Relaxed structures: Pm-3n W(100) on P42/mnm MgSb2O6(001)

4 cells of W(100) on 5 of MgSb2O6(001), with [001] along [120]; the film is strained by +3.2% and +3.2% in the plane and −1.6% along its normal. The learned potential PET-MAD placed the film on the substrate, for up to three pairs of terminations. DFT then relaxed up to 6 Å on each side of the interface, with the rest of the substrate held and the rest of the film rigid, and the same atoms of each slab alone.

The interface (Mg20O120Sb40W80), relaxed in r2SCAN+rVV10:
260
Lattice="4.6503 9.3006 0 -9.3006 4.6503 0 0 0 44.8" pbc="T T F"
O -5.927 3.37 7.136
O -1.277 3.37 7.136
O -8.02 5.928 7.139
O -3.37 5.928 7.139
O 1.28 5.928 7.139
O -5.927 8.02 7.136
O -1.277 8.02 7.136
O 3.373 8.02 7.136
O -3.37 10.578 7.139
O 1.28 10.578 7.139
Sb 0 0 7.575
Sb -4.65 4.65 7.575
Sb 0 4.65 7.575
Sb -4.65 9.3 7.575
Sb 0 9.3 7.575
Mg -2.326 2.324 8.75
Mg -6.976 6.974 8.75
Mg -2.326 6.974 8.75
Mg 2.325 6.974 8.75
Mg -2.326 11.624 8.75
O -0.915 0.913 9.051
O -3.736 3.735 9.051
O 0.914 3.735 9.051
O -5.565 5.564 9.051
O -0.915 5.564 9.051
O -3.736 8.385 9.051
O 0.914 8.385 9.051
O -5.565 10.214 9.051
O -0.915 10.214 9.051
O -3.736 13.035 9.051
O -6.056 3.246 10.547
O -1.405 3.246 10.547
O -7.896 6.054 10.548
O -3.246 6.054 10.548
O 1.405 6.054 10.548
O -6.056 7.896 10.547
O -1.405 7.896 10.547
O 3.245 7.897 10.547
O -3.246 10.704 10.548
O 1.405 10.704 10.548
Sb -9.299 4.649 10.587
Sb -4.649 4.649 10.587
Sb 0.001 4.649 10.587
Sb -4.649 9.299 10.587
Sb 0.001 9.299 10.587
Sb -2.325 2.325 12.046
Sb -6.975 6.975 12.046
Sb -2.325 6.975 12.046
Sb 2.326 6.975 12.046
Sb -2.325 11.625 12.046
O -0.921 0.924 12.052
O -3.727 3.727 12.053
O 0.923 3.727 12.053
O -5.572 5.574 12.052
O -0.921 5.574 12.052
O -3.727 8.378 12.053
O 0.923 8.378 12.053
O -5.572 10.225 12.052
O -0.921 10.225 12.052
O -3.727 13.028 12.053
Mg 0 0 13.615
O -6.087 3.213 13.615
O -1.437 3.213 13.615
Mg -4.65 4.65 13.615
Mg 0 4.65 13.615
O -7.864 6.087 13.615
O -3.213 6.087 13.615
O 1.437 6.087 13.615
O -6.087 7.864 13.615
O -1.437 7.864 13.615
O 3.213 7.864 13.615
Mg -4.65 9.301 13.615
Mg 0 9.301 13.615
O -3.213 10.737 13.615
O 1.437 10.737 13.615
O -0.921 0.921 15.201
Sb -2.325 2.325 15.166
O -3.729 3.729 15.201
O 0.921 3.729 15.201
O -5.571 5.571 15.201
O -0.921 5.571 15.201
Sb -6.975 6.975 15.166
Sb -2.325 6.975 15.166
Sb 2.325 6.975 15.166
O -3.729 8.38 15.201
O 0.921 8.38 15.201
O -5.571 10.221 15.201
O -0.921 10.221 15.201
Sb -2.325 11.626 15.166
O -3.729 13.03 15.201
Sb 0 0 16.692
O -6.055 3.246 16.657
O -1.404 3.246 16.657
Sb -4.65 4.65 16.692
Sb 0 4.65 16.692
O -7.896 6.055 16.657
O -3.246 6.055 16.657
O 1.404 6.055 16.657
O -6.055 7.896 16.657
O -1.404 7.896 16.657
O 3.246 7.896 16.657
Sb -4.65 9.301 16.692
Sb 0 9.301 16.692
O -3.246 10.705 16.657
O 1.404 10.705 16.657
O -0.888 0.888 18.242
Mg -2.325 2.325 18.242
O -3.762 3.762 18.242
O 0.888 3.762 18.242
O -5.539 5.539 18.242
O -0.888 5.539 18.242
Mg -6.975 6.975 18.242
Mg -2.325 6.975 18.242
Mg 2.325 6.975 18.242
O -3.762 8.412 18.242
O 0.888 8.412 18.242
O -5.539 10.189 18.242
O -0.888 10.189 18.242
Mg -2.325 11.626 18.242
O -3.762 13.063 18.242
O -6.043 3.212 19.843
O -1.401 3.254 19.812
Sb -4.667 4.63 19.79
Sb -9.292 4.663 19.775
Sb 0.011 4.652 19.783
O -3.276 6.05 19.813
O -7.907 6.095 19.831
O 1.38 6.094 19.846
O -6.024 7.881 19.827
O -1.412 7.898 19.837
O 3.257 7.91 19.816
Sb -4.649 9.296 19.8
Sb -0.009 9.301 19.809
O -3.258 10.698 19.823
O 1.381 10.714 19.829
O -0.92 0.943 21.249
O -0.954 5.561 21.244
O -3.672 13.087 21.247
Sb -2.324 2.331 21.289
O -3.748 3.709 21.303
O 0.97 3.799 21.304
O -5.579 5.558 21.291
Sb -6.95 6.995 21.317
Sb -2.364 6.96 21.285
Sb 2.347 7.013 21.322
O -3.729 8.389 21.346
O 0.943 8.433 21.331
O -5.596 10.216 21.265
O -0.955 10.193 21.328
Sb -2.368 11.604 21.321
O -1.299 3.214 22.744
O 3.44 7.919 22.723
Mg -9.215 4.781 22.804
Mg 0.027 4.861 22.839
O -3.31 6.002 22.821
O -3.392 10.794 22.849
O -6.193 3.171 22.893
Mg -4.764 4.575 22.892
O -7.774 6.112 22.865
O -1.322 7.596 22.859
O -6.104 7.973 22.861
O 1.491 10.783 22.935
O 1.551 6.267 22.977
Mg -0.015 9.293 22.996
Mg -4.8 9.423 22.98
Sb -2.224 6.619 24.348
Sb -2.061 2.361 24.372
Sb -7.36 7.502 24.39
O -1.288 9.772 24.37
Sb -2.261 11.341 24.442
O -0.763 0.846 24.471
Sb 2.68 7.374 24.504
O -1.044 5.091 24.557
O -4.354 3.722 24.659
O -5.685 10.236 24.883
O -5.861 6.405 25.093
O 0.977 8.901 25.186
O -7.913 4.693 25.448
O -3.933 8.576 25.416
O 0.944 6.25 25.539
W -4.705 3.319 26.395
W -0.204 0.717 26.457
W 2.244 5.171 26.616
W -2.449 7.871 26.627
W -4.319 10.131 26.643
W -0.651 5.302 26.673
W -5.349 7.675 26.748
W -6.536 5.399 26.795
W 0.218 7.712 26.755
W 1.401 10.023 26.761
W -3.025 12.354 26.757
W -1.946 2.942 26.963
W 1.016 3.038 27.681
W -3.555 5.434 27.697
W 3.415 7.879 27.691
W -1.315 10.21 27.708
W -1.274 1.357 29.106
W -3.636 2.581 29.137
W -5.95 3.717 29.097
W -1.268 4.304 29.109
W -8.28 4.858 29.1
W 1.027 6.013 29.076
W -5.933 6.601 29.117
W -1.297 7.213 29.102
W -3.624 8.361 29.071
W 1.011 8.955 29.088
W -5.975 9.512 29.078
W -3.65 11.257 29.097
W 1.021 3.094 30.244
W -3.615 5.442 30.235
W 3.339 7.765 30.238
W -1.312 10.103 30.243
W -0.144 0.79 31.549
W -4.794 3.115 31.549
W -1.885 3.115 31.547
W -6.535 5.44 31.547
W -0.727 5.438 31.548
W 2.182 5.441 31.549
W -5.378 7.763 31.548
W -2.469 7.766 31.549
W 0.44 7.765 31.547
W -4.21 10.09 31.547
W 1.598 10.088 31.548
W -3.052 12.413 31.548
W 1.022 3.112 32.771
W -3.628 5.437 32.771
W 3.347 7.762 32.771
W -1.303 10.087 32.771
W -1.289 1.365 34.028
W -3.639 2.538 34.029
W -5.939 3.69 34.028
W -1.303 4.28 34.019
W -8.29 4.863 34.029
W 1.036 6.015 34.028
W -5.953 6.605 34.019
W -1.314 7.188 34.029
W -3.614 8.34 34.028
W 1.022 8.93 34.019
W -5.965 9.514 34.029
W -3.628 11.255 34.019
W 1.019 3.115 35.271
W -3.631 5.44 35.271
W 3.344 7.765 35.271
W -1.306 10.09 35.271
W -1.886 3.107 36.405
W -6.537 5.432 36.405
W -0.719 5.448 36.406
W -5.369 7.773 36.406
W 0.439 7.757 36.405
W -4.211 10.083 36.405
W 1.606 10.098 36.406
W -3.044 12.424 36.406
W -0.14 0.793 36.627
W -4.791 3.118 36.627
W 2.185 5.443 36.627
W -2.465 7.768 36.627
W 1.022 3.121 37.605
W -3.629 5.446 37.605
W 3.347 7.771 37.605
W -1.303 10.096 37.605

The strained slab of Pm-3n W(100) alone (W80), relaxed in r2SCAN+rVV10:
80
Lattice="4.6503 9.3006 0 -9.3006 4.6503 0 0 0 24" pbc="T T F"
W -0.005 0.845 6.52
W -4.655 3.17 6.52
W 2.32 5.495 6.52
W -2.33 7.82 6.52
W -1.758 3.151 6.623
W -6.408 5.476 6.623
W -0.577 5.516 6.624
W -5.227 7.841 6.624
W 0.567 7.801 6.623
W -4.083 10.126 6.623
W 1.748 10.166 6.624
W -2.902 12.491 6.624
W 1.156 3.167 7.447
W -3.494 5.493 7.447
W 3.481 7.818 7.447
W -1.169 10.143 7.447
W -1.15 1.417 8.925
W -3.509 2.596 8.925
W -5.801 3.742 8.925
W -1.168 4.332 8.919
W -8.16 4.921 8.925
W 1.175 6.067 8.925
W -5.818 6.657 8.919
W -1.184 7.247 8.925
W -3.476 8.392 8.925
W 1.157 8.982 8.919
W -5.835 9.572 8.925
W -3.493 11.307 8.919
W 1.158 3.17 10.063
W -3.492 5.495 10.063
W 3.483 7.82 10.063
W -1.167 10.146 10.063
W -0.006 0.846 11.363
W -4.656 3.171 11.363
W -1.747 3.17 11.362
W -6.397 5.495 11.362
W -0.589 5.493 11.363
W 2.32 5.496 11.363
W -5.239 7.818 11.363
W -2.331 7.821 11.363
W 0.578 7.82 11.362
W -4.072 10.145 11.362
W 1.736 10.143 11.363
W -2.914 12.469 11.363
W 1.16 3.167 12.585
W -3.49 5.492 12.585
W 3.485 7.817 12.585
W -1.165 10.142 12.585
W -1.151 1.42 13.843
W -3.501 2.593 13.844
W -5.801 3.745 13.843
W -1.165 4.335 13.834
W -8.152 4.919 13.844
W 1.174 6.07 13.843
W -5.815 6.66 13.834
W -1.176 7.244 13.844
W -3.476 8.395 13.843
W 1.16 8.985 13.834
W -5.827 9.569 13.844
W -3.49 11.31 13.834
W 1.157 3.17 15.086
W -3.493 5.495 15.086
W 3.482 7.82 15.086
W -1.168 10.145 15.086
W -1.748 3.163 16.219
W -6.398 5.488 16.219
W -0.581 5.504 16.221
W -5.231 7.829 16.221
W 0.577 7.813 16.219
W -4.073 10.138 16.219
W 1.744 10.154 16.221
W -2.906 12.479 16.221
W -0.002 0.849 16.442
W -4.652 3.174 16.442
W 2.323 5.499 16.442
W -2.327 7.824 16.442
W 1.16 3.176 17.42
W -3.49 5.501 17.42
W 3.485 7.826 17.42
W -1.165 10.152 17.42

The interface (Mg20O120Sb40W80), relaxed in r2SCAN+rVV10:
260
Lattice="4.6503 9.3006 0 -9.3006 4.6503 0 0 0 43.2" pbc="T T F"
O -5.927 3.37 6.716
O -1.277 3.37 6.716
O -8.02 5.928 6.72
O -3.37 5.928 6.72
O 1.28 5.928 6.72
O -5.927 8.02 6.716
O -1.277 8.02 6.716
O 3.373 8.02 6.716
O -3.37 10.578 6.72
O 1.28 10.578 6.72
Sb 0 0 7.155
Sb -4.65 4.65 7.155
Sb 0 4.65 7.155
Sb -4.65 9.3 7.155
Sb 0 9.3 7.155
Mg -2.326 2.324 8.33
Mg -6.976 6.974 8.33
Mg -2.326 6.974 8.33
Mg 2.325 6.974 8.33
Mg -2.326 11.624 8.33
O -0.915 0.913 8.632
O -3.736 3.735 8.631
O 0.914 3.735 8.631
O -5.565 5.564 8.632
O -0.915 5.564 8.632
O -3.736 8.385 8.631
O 0.914 8.385 8.631
O -5.565 10.214 8.632
O -0.915 10.214 8.632
O -3.736 13.035 8.631
O -6.056 3.246 10.127
O -1.405 3.246 10.127
O -7.896 6.054 10.128
O -3.246 6.054 10.128
O 1.405 6.054 10.128
O -6.056 7.896 10.127
O -1.405 7.896 10.127
O 3.245 7.897 10.127
O -3.246 10.704 10.128
O 1.405 10.704 10.128
Sb -9.299 4.649 10.167
Sb -4.649 4.649 10.167
Sb 0.001 4.649 10.167
Sb -4.649 9.299 10.167
Sb 0.001 9.299 10.167
O -0.921 0.924 11.632
Sb -2.325 2.325 11.626
O -3.727 3.727 11.633
O 0.923 3.727 11.633
O -5.572 5.574 11.632
O -0.921 5.574 11.632
Sb -6.975 6.975 11.626
Sb -2.325 6.975 11.626
Sb 2.326 6.975 11.626
O -3.727 8.378 11.633
O 0.923 8.378 11.633
O -5.572 10.225 11.632
O -0.921 10.225 11.632
Sb -2.325 11.625 11.626
O -3.727 13.028 11.633
Mg 0 0 13.196
O -6.087 3.213 13.196
O -1.437 3.213 13.196
Mg -4.65 4.65 13.196
Mg 0 4.65 13.196
O -7.864 6.087 13.196
O -3.213 6.087 13.196
O 1.437 6.087 13.196
O -6.087 7.864 13.196
O -1.437 7.864 13.196
O 3.213 7.864 13.196
Mg -4.65 9.301 13.196
Mg 0 9.301 13.196
O -3.213 10.737 13.196
O 1.437 10.737 13.196
Sb -2.325 2.325 14.746
Sb -6.975 6.975 14.746
Sb -2.325 6.975 14.746
Sb 2.325 6.975 14.746
Sb -2.325 11.626 14.746
O -0.921 0.921 14.781
O -3.729 3.729 14.781
O 0.921 3.729 14.781
O -5.571 5.571 14.781
O -0.921 5.571 14.781
O -3.729 8.38 14.781
O 0.921 8.38 14.781
O -5.571 10.221 14.781
O -0.921 10.221 14.781
O -3.729 13.03 14.781
O -6.055 3.246 16.237
O -1.404 3.246 16.237
O -7.896 6.055 16.237
O -3.246 6.055 16.237
O 1.404 6.055 16.237
O -6.055 7.896 16.237
O -1.404 7.896 16.237
O 3.246 7.896 16.237
O -3.246 10.705 16.237
O 1.404 10.705 16.237
Sb 0 0 16.272
Sb -4.65 4.65 16.272
Sb 0 4.65 16.272
Sb -4.65 9.301 16.272
Sb 0 9.301 16.272
O -0.888 0.888 17.823
Mg -2.325 2.325 17.823
O -3.762 3.762 17.823
O 0.888 3.762 17.823
O -5.539 5.539 17.823
O -0.888 5.539 17.823
Mg -6.975 6.975 17.823
Mg -2.325 6.975 17.823
Mg 2.325 6.975 17.823
O -3.762 8.412 17.823
O 0.888 8.412 17.823
O -5.539 10.189 17.823
O -0.888 10.189 17.823
Mg -2.325 11.626 17.823
O -3.762 13.063 17.823
O -6.058 3.256 19.429
O -1.419 3.271 19.418
Sb -9.288 4.648 19.36
Sb -4.649 4.639 19.371
Sb -0.003 4.661 19.363
O -7.872 6.043 19.401
O -3.227 6.017 19.423
O 1.405 6.06 19.418
O -6.06 7.921 19.396
O -1.444 7.925 19.438
O 3.242 7.899 19.416
Sb -4.642 9.312 19.364
Sb -0.008 9.3 19.378
O -3.202 10.659 19.422
O 1.407 10.703 19.419
O -0.92 0.923 20.825
O 0.922 3.744 20.841
O -3.76 12.954 20.831
Sb -2.313 2.321 20.905
O -3.736 3.717 20.903
O -5.545 5.598 20.867
O -0.906 5.621 20.855
Sb -6.964 7.004 20.883
Sb -2.35 6.963 20.924
Sb 2.322 6.99 20.914
O -3.817 8.29 20.85
O 0.898 8.375 20.878
O -5.571 10.222 20.879
O -0.848 10.268 20.884
Sb -2.31 11.61 20.929
O -7.92 5.949 22.231
O -1.376 3.293 22.379
Mg -4.694 4.662 22.416
Mg 0.057 4.731 22.399
O -1.514 7.997 22.424
Mg -4.725 9.182 22.396
Mg 4.599 9.233 22.378
O -3.167 10.577 22.401
O -6.071 3.172 22.508
O 1.525 6.084 22.491
O 3.092 7.982 22.455
Mg 0.065 9.319 22.489
O -3.223 6.079 22.556
O -6.294 7.803 22.574
O 1.65 10.725 22.558
O -3.743 12.849 23.744
O -0.899 5.73 23.831
Sb -7.643 6.737 24
Sb -2.309 7.176 24.045
O -4.006 8.289 23.956
O -0.318 1.166 24.101
Sb -1.889 2.378 24.075
O 0.69 3.778 24.104
Sb 2.285 7.106 24.145
O -0.524 10.442 24.063
Sb -2.309 11.395 24.059
O 0.678 8.306 24.36
O -5.981 3.689 25.233
O -4.91 5.963 25.206
O -5.62 9.854 25.214
W -0.27 5.021 25.486
W -5.141 7.976 25.535
W 0.795 10.101 25.464
W -4.118 13.126 25.58
W -6.621 5.542 26.363
W -2.068 3.256 26.642
W 0.273 7.777 26.63
W -4.178 10.425 26.64
W -4.95 3.239 26.832
W -3.75 5.496 26.799
W 2.226 5.523 26.759
W -2.576 7.843 26.821
W 3.045 8.01 26.93
W -0.376 1.085 26.973
W 1.036 3.226 26.971
W -1.454 10.137 26.994
W -0.81 5.54 27.91
W -3.133 12.641 27.916
W -5.405 7.9 28.014
W 1.4 10.236 27.952
W -0.84 2.668 29.243
W -3.129 3.831 29.232
W 1.524 4.44 29.234
W -5.462 5.008 29.168
W -7.747 6.16 29.186
W -3.144 6.732 29.215
W 1.448 7.313 29.194
W -0.851 8.461 29.236
W -3.172 9.679 29.226
W -5.457 10.824 29.191
W 3.801 9.08 29.256
W -0.825 11.407 29.255
W -0.83 5.583 30.454
W -5.467 7.901 30.498
W 1.49 10.229 30.465
W -3.15 12.56 30.462
W -0.247 0.925 31.681
W -4.897 3.25 31.681
W -1.99 3.25 31.682
W 0.918 3.252 31.681
W -6.64 5.575 31.682
W -3.732 5.577 31.681
W 2.078 5.575 31.681
W -2.572 7.901 31.681
W 0.335 7.9 31.682
W 3.243 7.903 31.681
W -4.315 10.226 31.682
W -1.407 10.228 31.681
W -0.828 5.576 32.983
W -5.478 7.901 32.983
W 1.497 10.227 32.983
W -3.153 12.552 32.983
W -0.836 2.674 34.103
W -3.142 3.827 34.104
W 1.496 4.415 34.116
W -5.486 4.999 34.103
W -7.792 6.152 34.104
W -3.154 6.74 34.116
W 1.489 7.324 34.103
W -0.817 8.477 34.104
W 3.822 9.066 34.116
W -3.161 9.649 34.103
W -5.467 10.803 34.104
W -0.829 11.391 34.116
W -0.832 5.574 35.603
W -5.482 7.899 35.603
W 1.494 10.224 35.603
W -3.157 12.55 35.603
W -0.26 0.912 36.391
W -4.91 3.237 36.391
W 0.915 3.254 36.388
W -3.735 5.579 36.388
W 2.066 5.562 36.391
W -2.585 7.888 36.391
W 3.241 7.904 36.388
W -1.41 10.229 36.388
W -1.997 3.255 36.46
W -6.647 5.58 36.46
W 0.328 7.905 36.46
W -4.322 10.23 36.46

The strained slab of Pm-3n W(100) alone (W80), relaxed in r2SCAN+rVV10:
80
Lattice="4.6503 9.3006 0 -9.3006 4.6503 0 0 0 24" pbc="T T F"
W -0.758 5.608 6.577
W -5.408 7.933 6.577
W 1.567 10.258 6.577
W -3.083 12.584 6.577
W -1.92 3.282 7.594
W -6.57 5.607 7.594
W 0.405 7.932 7.594
W -4.245 10.257 7.594
W -0.174 0.958 7.742
W -4.825 3.283 7.742
W 0.985 3.276 7.742
W -3.666 5.601 7.742
W 2.151 5.609 7.742
W -2.5 7.934 7.742
W 3.31 7.927 7.742
W -1.341 10.252 7.742
W -0.757 5.606 8.921
W -5.407 7.931 8.921
W 1.568 10.256 8.921
W -3.082 12.581 8.921
W -0.762 2.702 10.13
W -3.077 3.859 10.13
W -5.412 5.027 10.13
W -7.727 6.184 10.13
W 1.564 7.352 10.13
W -0.752 8.509 10.13
W -3.087 9.677 10.13
W -5.402 10.835 10.13
W 1.568 4.443 10.173
W -3.082 6.768 10.173
W 3.893 9.094 10.173
W -0.757 11.419 10.173
W -0.758 5.605 11.45
W -5.408 7.93 11.45
W 1.567 10.255 11.45
W -3.083 12.581 11.45
W -0.177 0.955 12.626
W -4.827 3.28 12.626
W -1.92 3.28 12.627
W 0.988 3.282 12.626
W -6.57 5.605 12.627
W -3.662 5.607 12.626
W 2.148 5.605 12.626
W -2.502 7.93 12.626
W 0.405 7.93 12.627
W 3.313 7.932 12.626
W -4.245 10.255 12.627
W -1.337 10.258 12.626
W -0.758 5.606 13.928
W -5.408 7.931 13.928
W 1.567 10.256 13.928
W -3.083 12.581 13.928
W -0.766 2.704 15.048
W -3.072 3.857 15.049
W -5.416 5.029 15.048
W -7.722 6.182 15.049
W 1.559 7.354 15.048
W -0.747 8.507 15.049
W -3.091 9.679 15.048
W -5.397 10.832 15.049
W 1.566 4.445 15.06
W -3.084 6.77 15.06
W 3.892 9.095 15.06
W -0.759 11.42 15.06
W -0.762 5.604 16.548
W -5.412 7.929 16.548
W 1.564 10.254 16.548
W -3.087 12.579 16.548
W -0.19 0.942 17.336
W -4.84 3.267 17.336
W 0.985 3.284 17.332
W -3.665 5.609 17.332
W 2.136 5.592 17.336
W -2.515 7.917 17.336
W 3.31 7.934 17.332
W -1.34 10.259 17.332
W -1.927 3.284 17.405
W -6.577 5.609 17.405
W 0.398 7.935 17.405
W -4.252 10.26 17.405
